Relaxed structures: Ti4MoC5

The amount of Zr in Ti4MoC5 was varied, by putting it in place of one Ti atom (site 1 of 2) in cells of 30 and 10 atoms. In each cell the atoms and the lattice relaxed.

Zr substituting for Ti (site 1 of 2) in Ti4MoC5 (R-3m), 8.33% Zr, relaxed in PBEsol:
30
Lattice="4.5785 -2.6435 0.0002 4.5784 2.6433 0.0003 1.5268 0.8815 12.5438" pbc="T T T"
Mo 3.049 -0.002 0.012
Mo 6.104 0.004 0.013
Mo 4.582 2.641 0.013
C 1.526 0.88 1.264
C 4.579 0.881 1.264
C 7.63 0.882 1.264
Ti 4.579 -0.881 2.515
Ti 7.631 -0.88 2.515
Ti 6.104 1.762 2.518
C 3.052 0 3.733
C 6.105 0 3.738
C 4.579 2.643 3.738
Ti 1.527 0.881 4.988
Ti 4.578 0.881 4.988
Ti 7.631 0.882 4.989
C 4.62 -0.905 6.222
C 7.631 -0.834 6.223
C 6.064 1.739 6.223
Zr 3.053 0 7.52
Ti 6.105 0 7.513
Ti 4.579 2.643 7.513
C 6.065 -1.739 8.833
C 7.631 0.835 8.833
C 4.619 0.904 8.833
Ti 4.579 -0.881 10.055
Ti 3.053 1.763 10.055
Ti 6.105 1.762 10.055
C 3.053 0 11.309
C 6.105 0 11.304
C 4.579 2.644 11.304

Zr substituting for Ti (site 1 of 2) in Ti4MoC5 (R-3m), 8.33% Zr, relaxed in r2SCAN+SOC:
30
Lattice="4.6152 -2.6643 0.0002 4.6154 2.6647 0.0004 1.5392 0.8887 12.6301" pbc="T T T"
Mo 0.029 -0.012 0.013
Mo 3.044 -0.019 0.011
Mo 6.157 0.031 0.013
C 1.539 0.886 1.271
C 4.617 0.889 1.268
C 7.691 0.89 1.271
Ti 4.616 -0.888 2.522
Ti 3.077 1.777 2.522
Ti 6.155 1.777 2.548
C 3.075 -0.001 3.757
C 6.154 0.003 3.763
C 4.618 2.664 3.763
Ti 6.153 -1.774 5.022
Ti 4.617 0.889 5.022
Ti 7.694 0.887 5.023
C 4.656 -0.911 6.266
C 7.692 -0.841 6.266
C 6.113 1.753 6.27
Zr 3.077 0 7.572
Ti 6.154 0.001 7.568
Ti 4.616 2.664 7.568
C 6.114 -1.752 8.893
C 7.693 0.842 8.893
C 4.656 0.912 8.893
Ti 4.616 -0.889 10.125
Ti 7.692 -0.886 10.126
Ti 6.153 1.776 10.129
C 3.077 0 11.376
C 6.154 0.001 11.39
C 4.616 2.665 11.39

Zr substituting for Ti (site 1 of 2) in Ti4MoC5 (R-3m), 25% Zr, relaxed in r2SCAN:
10
Lattice="3.1159 0 0 1.5579 -2.6984 0 0 1.799 -12.7592" pbc="T T T"
Mo 1.558 -0.899 -12.725
C 3.116 0 -11.479
Ti 1.558 0.899 -10.231
C 1.558 -0.899 -9.004
Ti 3.116 0 -7.752
C 1.558 0.899 -6.519
Zr 1.558 -0.899 -5.111
C 3.116 0 -3.683
Ti 3.116 -1.799 -2.46
C 1.558 -0.899 -1.211

Zr substituting for Ti (site 1 of 2) in Ti4MoC5 (R-3m), 25% Zr, relaxed in PBEsol:
10
Lattice="3.0908 0 0 1.5454 -2.6767 0 0 1.7845 -12.6678" pbc="T T T"
Mo 1.545 -0.892 -12.633
C 3.091 0 -11.394
Ti 1.545 0.892 -10.156
C 1.545 -0.892 -8.939
Ti 3.091 0 -7.698
C 1.545 0.892 -6.478
Zr 1.545 -0.892 -5.076
C 3.091 0 -3.653
Ti 3.091 -1.784 -2.443
C 1.545 -0.892 -1.203

Zr substituting for Ti (site 1 of 2) in Ti4MoC5 (R-3m), 25% Zr, relaxed in r2SCAN+SOC:
10
Lattice="3.1159 0 0 1.5579 -2.6984 0 0 1.799 -12.7583" pbc="T T T"
Mo 1.558 -0.899 -12.724
C 3.116 0 -11.478
Ti 1.558 0.899 -10.23
C 1.558 -0.899 -9.003
Ti 3.116 0 -7.751
C 1.558 0.899 -6.519
Zr 1.558 -0.899 -5.111
C 3.116 0 -3.683
Ti 3.116 -1.799 -2.461
C 1.558 -0.899 -1.211

Zr substituting for Ti (site 1 of 2) in Ti4MoC5 (R-3m), 25% Zr, relaxed in HSE06:
10
Lattice="3.0971 0 0 1.5486 -2.6822 0 0 1.7881 -12.686" pbc="T T T"
Mo 1.549 -0.894 -12.652
C 3.097 0 -11.413
Ti 1.549 0.894 -10.178
C 1.549 -0.894 -8.954
Ti 3.097 0 -7.709
C 1.549 0.894 -6.484
Zr 1.549 -0.894 -5.08
C 3.097 0 -3.658
Ti 3.097 -1.788 -2.442
C 1.549 -0.894 -1.204
